Relaxed structures from a DFT study of the aqueous equilibrium [Au(OH)(H2O)] ⇌ [Au(OH)2]⁻ + H⁺

They can include metastable forms and fragments. Learned potentials proposed many of the starting structures.

A dissolved species (1 Au, 3 H and 2 O atoms, singlet), relaxed in B3LYP-D4 in a continuum of water:
6
pbc="F F F"
Au 0.451 0.08 -0.062
O -1.579 -0.378 0.222
O 2.381 0.521 -0.306
H -1.729 -0.975 0.978
H 2.593 0.339 -1.235
H -2.116 0.414 0.403

A dissolved species with 12 outer waters (1 Au, 27 H and 14 O atoms, singlet), relaxed in B3LYP-D4 in a continuum of water:
42
pbc="F F F"
Au 0.939 1.409 -0.961
O -1.089 1.569 -0.591
O 2.898 1.112 -1.32
H -1.291 1.168 0.324
H 3.233 1.835 -1.873
H -1.401 2.527 -0.598
O 0.439 -1.572 1.264
H 1.353 -1.543 1.641
H -0.06 -2.272 1.746
O -1.79 -0.735 -2.17
H -0.972 -1.251 -1.945
H -1.663 0.123 -1.718
O 2.845 -1.326 -2.458
H 2.938 -0.416 -2.061
H 3.584 -1.837 -2.097
O -1.774 4.113 -0.615
H -2.27 4.358 -1.412
H -0.885 4.534 -0.719
O -1.406 0.401 1.693
H -2.199 -0.184 1.721
H -0.657 -0.239 1.6
O 0.4 -2.197 -1.426
H 1.265 -1.902 -1.796
H 0.452 -1.991 -0.462
O -3.371 -1.553 1.695
H -3.612 -1.719 0.743
H -4.208 -1.506 2.18
O -1.355 -3.265 2.502
H -2.14 -2.729 2.233
H -1.481 -4.126 2.075
O 4.226 0.717 0.953
H 4.128 1.517 1.491
H 3.738 0.917 0.102
O 0.823 5.012 -0.751
H 1.075 5.46 -1.574
H 1.267 4.147 -0.801
O -3.822 -2.018 -0.923
H -3.098 -1.532 -1.406
H -4.649 -1.658 -1.277
O 3.025 -1.426 2.148
H 3.107 -1.295 3.104
H 3.457 -0.63 1.741

A dissolved species with 12 outer waters (1 Au, 27 H and 14 O atoms, singlet), relaxed in B3LYP-D4 in a continuum of water:
42
pbc="F F F"
Au 0.237 -0.745 0.187
O -1.73 -1.034 0.79
O 2.089 -0.256 -0.427
H -1.794 -1.323 1.761
H 2.408 -0.914 -1.086
H -2.142 -0.123 0.719
O -2.464 1.471 0.368
H -3.264 1.904 0.702
H -1.696 2.014 0.684
O -2.779 -2.554 -1.299
H -3.745 -2.473 -1.311
H -2.492 -2.07 -0.493
O 1.374 1.543 3.013
H 2.159 1.171 2.541
H 0.827 1.965 2.313
O 3.512 0.394 1.699
H 4.186 1.029 1.418
H 3.04 0.117 0.857
O -1.507 -1.04 -3.266
H -1.984 -1.56 -2.578
H -1.413 -0.131 -2.89
O 0.254 -0.475 4.412
H 0.63 0.281 3.885
H 0.066 -0.107 5.288
O 0.744 -2.378 -3.931
H 0.907 -2.165 -4.862
H -0.061 -1.85 -3.68
O -1.319 1.534 -2.266
H -1.826 1.53 -1.429
H -0.402 1.757 -1.992
O -1.801 -1.784 3.273
H -1.075 -1.277 3.73
H -2.621 -1.525 3.722
O 2.932 -2.119 -2.324
H 3.655 -1.775 -2.869
H 2.158 -2.189 -2.939
O -0.144 2.767 0.989
H -0.186 3.728 1.111
H 0.392 2.626 0.167
O 1.251 2.117 -1.28
H 1.94 2.677 -1.665
H 1.682 1.243 -1.042

A dissolved species with 12 outer waters (1 Au, 27 H and 14 O atoms, singlet), relaxed in B3LYP-D4 in a continuum of water:
42
pbc="F F F"
Au 0.09 0.404 -1.285
O -1.871 -0.287 -1.179
O 1.979 1.109 -1.308
H -2.12 -0.185 -0.214
H 2.549 0.311 -1.317
H -2.426 0.404 -1.672
O 1.62 2.939 -3.229
H 2.131 2.721 -4.023
H 1.847 2.228 -2.567
O 1.615 -3.695 2.962
H 0.965 -4.404 3.083
H 1.41 -3.304 2.075
O -1.025 -3.026 -0.987
H -1.694 -3.565 -0.539
H -1.466 -2.17 -1.16
O 2.054 1.844 1.287
H 2.096 1.605 0.318
H 2.961 1.755 1.614
O -2.229 0.215 1.398
H -2.819 -0.292 1.976
H -1.308 0.099 1.759
O -1.099 2.944 -3.781
H -1.173 2.606 -4.686
H -0.131 2.901 -3.574
O -2.954 2.707 0.338
H -2.734 1.869 0.805
H -3.763 3.029 0.763
O 1.126 -2.313 0.647
H 0.366 -2.592 0.084
H 0.813 -1.5 1.116
O 3.27 -1.413 -0.885
H 2.505 -1.774 -0.373
H 3.34 -1.986 -1.663
O 0.334 -0.127 2.149
H 0.595 -0.483 3.032
H 0.969 0.599 1.924
O 1.112 -1.426 4.448
H 0.397 -1.589 5.081
H 1.269 -2.296 4.003
O -3.101 1.746 -2.259
H -2.378 2.18 -2.772
H -3.122 2.214 -1.391

A dissolved species (1 Au, 2 H and 2 O atoms, charge -1, singlet), relaxed in B3LYP-D4 in a continuum of water:
5
pbc="F F F"
Au 0.088 0.09 -0.206
O 1.889 -0.776 0.134
O -1.68 0.989 -0.623
H -2.015 1.358 0.209
H 1.718 -1.662 0.486

A dissolved species with 12 outer waters (1 Au, 26 H and 14 O atoms, charge -1, singlet), relaxed in B3LYP-D4 in a continuum of water:
41
pbc="F F F"
Au 0.288 -1.339 1.17
O -0.734 -2.799 0.196
O 1.32 0.172 2.027
H 1.208 0.16 3.001
H -0.803 -3.579 0.766
O 0.503 2.609 1.453
H 1.313 3.011 1.061
H 0.774 1.655 1.633
O 0.181 3.145 4.111
H 0.818 3.82 4.392
H 0.313 3.057 3.131
O -3.691 -3.275 -2.866
H -4.322 -2.784 -3.413
H -3.44 -2.648 -2.129
O -1.726 0.55 -1.993
H -1.665 1.286 -1.34
H -0.796 0.27 -2.165
O -1.321 -3.845 -4.091
H -1.236 -3.266 -4.864
H -2.205 -3.62 -3.701
O 0.854 -0.355 -2.455
H 0.77 -1.345 -2.393
H 1.16 -0.183 -3.358
O -1.684 2.614 -0.15
H -1.71 3.478 -0.587
H -0.867 2.636 0.415
O 2.963 3.37 0.37
H 3.326 2.483 0.623
H 3.45 4.007 0.915
O -2.925 -1.656 -0.862
H -2.16 -2.121 -0.427
H -2.52 -0.844 -1.257
O 0.533 -3.033 -2.162
H 0.052 -3.029 -1.29
H -0.125 -3.332 -2.83
O 3.687 0.821 1.053
H 4.354 0.745 1.75
H 2.826 0.521 1.474
O 0.877 0.56 4.813
H 0.662 1.511 4.651
H 1.696 0.574 5.33

A dissolved species with 12 outer waters (1 Au, 26 H and 14 O atoms, charge -1, singlet), relaxed in B3LYP-D4 in a continuum of water:
41
pbc="F F F"
Au -1.09 -1.19 0.05
O -2.019 -2.174 -1.463
O -0.084 -0.151 1.461
H -0.692 0.375 2.025
H -1.764 -3.12 -1.416
O -1.439 1.516 3.309
H -0.598 1.568 3.818
H -1.49 2.362 2.807
O 1.449 1.422 -0.033
H 1.256 1.179 -0.969
H 0.84 0.853 0.528
O 0.85 -3.759 -3.349
H 0.877 -4.184 -4.219
H 0.401 -2.891 -3.498
O -0.976 -4.834 -1.571
H -0.313 -4.541 -2.243
H -1.552 -5.455 -2.042
O -4.66 -1.841 -1.572
H -4.919 -2.098 -2.469
H -3.67 -1.985 -1.542
O 2.068 -0.464 3.004
H 1.263 -0.448 2.414
H 2.772 -0.069 2.444
O -1.592 3.834 1.788
H -0.717 3.936 1.333
H -1.694 4.637 2.321
O 0.927 0.85 -2.701
H 0.45 1.61 -3.066
H 0.385 0.064 -2.962
O 0.803 3.995 0.476
H 1.064 3.054 0.284
H 1.51 4.342 1.041
O 1.03 1.455 4.657
H 1.486 0.784 4.084
H 1.523 2.277 4.52
O 3.817 0.748 1.13
H 4.225 1.567 1.447
H 3.011 1.039 0.63
O -0.519 -1.375 -3.463
H -1.057 -1.235 -4.257
H -1.163 -1.654 -2.733

A dissolved species with 12 outer waters (1 Au, 26 H and 14 O atoms, charge -1, singlet), relaxed in B3LYP-D4 in a continuum of water:
41
pbc="F F F"
Au 0.484 0.361 1.039
O -0.973 -0.605 0.02
O 2.006 1.349 1.943
H 1.641 2.089 2.474
H -0.908 -1.57 0.179
O -3.619 -0.365 -0.203
H -2.625 -0.368 -0.107
H -3.794 -0.03 -1.112
O -1.073 -3.479 0.006
H -2.05 -3.417 -0.098
H -0.718 -3.47 -0.912
O -1.693 1.031 -3.92
H -1.423 1.954 -3.797
H -1.043 0.498 -3.386
O 2.299 1.792 5.723
H 1.669 1.345 6.309
H 2.643 1.082 5.122
O -3.84 -3.08 -0.203
H -4.189 -3.359 -1.063
H -3.829 -2.086 -0.239
O 1.069 3.319 3.779
H 1.547 4.16 3.725
H 1.488 2.837 4.534
O -4.138 0.58 -2.78
H -3.264 0.746 -3.216
H -4.56 -0.103 -3.322
O 2.545 0.542 -2.29
H 2.749 1.073 -3.074
H 2.852 1.091 -1.523
O 0.032 -3.24 -2.566
H 0.036 -2.249 -2.618
H -0.562 -3.526 -3.276
O 3.433 2.058 -0.176
H 2.925 1.822 0.659
H 4.359 1.859 0.025
O -0.024 -0.506 -2.454
H 0.879 -0.117 -2.374
H -0.397 -0.506 -1.52
O 3.173 -0.017 3.871
H 4.13 0.036 3.733
H 2.763 0.468 3.088
